Relaxed surfaces of SrPdSnSb (Cmcm)

Miller indices refer to the conventional cell with roughly a = 4.6 Å, b = 19.6 Å, c = 4.8 Å. A slab's termination, or an adsorbate's site, needn't be the most stable one. Unless it was free, the lattice is the bulk crystal's, which may come from another functional.

A (131) slab (8 Pd, 8 Sb, 8 Sn and 8 Sr atoms), relaxed in r2SCAN+rVV10:
32
Lattice="6.5807 0 0 -1.8244 10.8253 0 0 0 25.8413" pbc="T T F"
Sb 0.337 4.761 8.13
Pd 2.285 0.291 8.323
Sb 2.414 2.869 8.443
Sr 5.659 1.565 8.48
Sn -1.205 9.063 8.568
Sn 2.216 9.137 8.574
Sr 3.775 5.944 8.751
Pd 0.531 7.093 9.327
Pd 3.829 9.788 10.767
Sb 3.636 3.444 11.064
Sr 2.36 0.138 11.342
Sn 2.199 7.733 11.366
Sn -1.053 7.781 11.429
Sr 0.461 4.478 11.605
Sb 5.581 1.328 11.819
Pd 3.859 5.798 12.282
Pd 0.658 8.024 13.559
Sb 0.761 1.668 14.022
Sr 4.056 9.343 14.237
Sn -1.01 6.041 14.412
Sr 3.981 2.858 14.5
Sn 2.319 6.089 14.476
Sb 0.881 10.378 14.778
Pd 0.688 4.034 15.074
Pd 3.986 6.729 16.515
Sr 0.742 7.877 17.091
Sn 2.301 4.685 17.267
Sn 5.723 4.759 17.274
Sb 3.928 0.127 17.399
Sr 0.682 1.431 17.361
Pd 4.057 2.705 17.519
Sb 4.18 9.061 17.711

A (111) slab (8 Pd, 8 Sb, 8 Sn and 8 Sr atoms), relaxed in r2SCAN+rVV10:
32
Lattice="6.5807 0 0 1.5854 9.7756 0 0 0 27.8977" pbc="T T F"
Sb 7.31 9.708 8.055
Sr 4.104 8.459 8.235
Pd 7.456 7.148 8.398
Sn 2.653 5.364 9.132
Sn 5.639 5.433 9.161
Sb 1.078 1.384 9.523
Sr 4.282 2.329 10.107
Pd 0.815 3.8 10.428
Pd 4.111 6.793 11.091
Sr 7.337 8.042 11.288
Sb 3.882 9.301 11.634
Sn 2.499 4.946 12.178
Sn 5.768 4.997 12.238
Sb 4.32 0.878 13.128
Sr 0.932 2.021 13.383
Pd 4.12 3.439 13.696
Pd 7.456 5.784 14.201
Sr 4.064 7.202 14.514
Sb 7.256 8.344 14.77
Sn 5.808 4.225 15.66
Sn 2.496 4.277 15.72
Sb 2.699 9.698 16.264
Sr 4.238 1.181 16.61
Pd 0.884 2.429 16.807
Pd 4.18 5.422 17.47
Sr 7.294 6.894 17.791
Sb 3.917 7.838 18.375
Sn 5.937 3.79 18.737
Sn 2.342 3.858 18.765
Pd 4.12 2.074 19.5
Sr 0.891 0.764 19.662
Sb 5.851 9.29 19.843

A (001) slab (6 Pd, 6 Sb, 6 Sn and 6 Sr atoms), relaxed in r2SCAN+rVV10:
24
Lattice="4.568 0 0 -2.284 9.6363 0 0 0 27.2424" pbc="T T F"
Sb -0.001 9.037 7.634
Sn 2.285 4.953 7.722
Sr -0.001 2.113 7.868
Pd 0.001 6.413 7.982
Pd 2.287 3.436 10.046
Sr 2.284 7.711 10.046
Sb 2.279 0.831 10.069
Sn 0.002 4.842 10.076
Sr -0.002 2.038 12.411
Sn 2.282 4.749 12.403
Pd -0.002 6.135 12.438
Sb 0.004 8.715 12.51
Sb 2.28 0.921 14.733
Pd 2.286 3.501 14.805
Sn 0.002 4.887 14.839
Sr 2.286 7.598 14.832
Sr 0 1.926 17.197
Sn 2.282 4.794 17.167
Pd -0.003 6.2 17.196
Sb 0.005 8.805 17.173
Pd 2.283 3.223 19.261
Sr 2.285 7.524 19.374
Sn -0.001 4.683 19.521
Sb 2.285 0.6 19.609

A (010) slab (8 Pd, 8 Sb, 8 Sn and 8 Sr atoms), relaxed in r2SCAN+rVV10 with the first 18 atoms held:
32
Lattice="4.568 0 0 0 9.4739 0 0 0 34.6727" pbc="T T F"
Pd 2.284 3.553 13.085
Pd 2.284 8.29 13.085
Sr 0 1.184 14.478
Sr 0 5.921 14.478
Sb 2.284 3.553 15.689
Sb 2.284 8.29 15.689
Sb 2.284 1.184 17.336
Sb 2.284 5.921 17.336
Sr 0 3.553 18.547
Sr 0 8.29 18.547
Pd 2.284 1.184 19.94
Pd 2.284 5.921 19.94
Sn 2.284 3.553 21.283
Sn 2.284 8.29 21.283
Sn 0 1.184 21.379
Sn 0 5.921 21.379
Pd 0 3.553 22.721
Pd 0 8.29 22.721
Sb 0 1.184 7.774
Sr 2.284 3.31 8.957
Sr 2.284 8.533 8.957
Pd 0 5.921 10.331
Pd 0 1.184 10.432
Sn 2.284 5.921 11.647
Sn 0 3.579 11.671
Sn 0 8.263 11.671
Sn 2.284 1.184 11.818
Sr 2.284 5.921 24.089
Sr 2.284 1.184 24.271
Sb 0 3.592 25.332
Sb 0 8.25 25.332
Sb 0 5.921 26.828
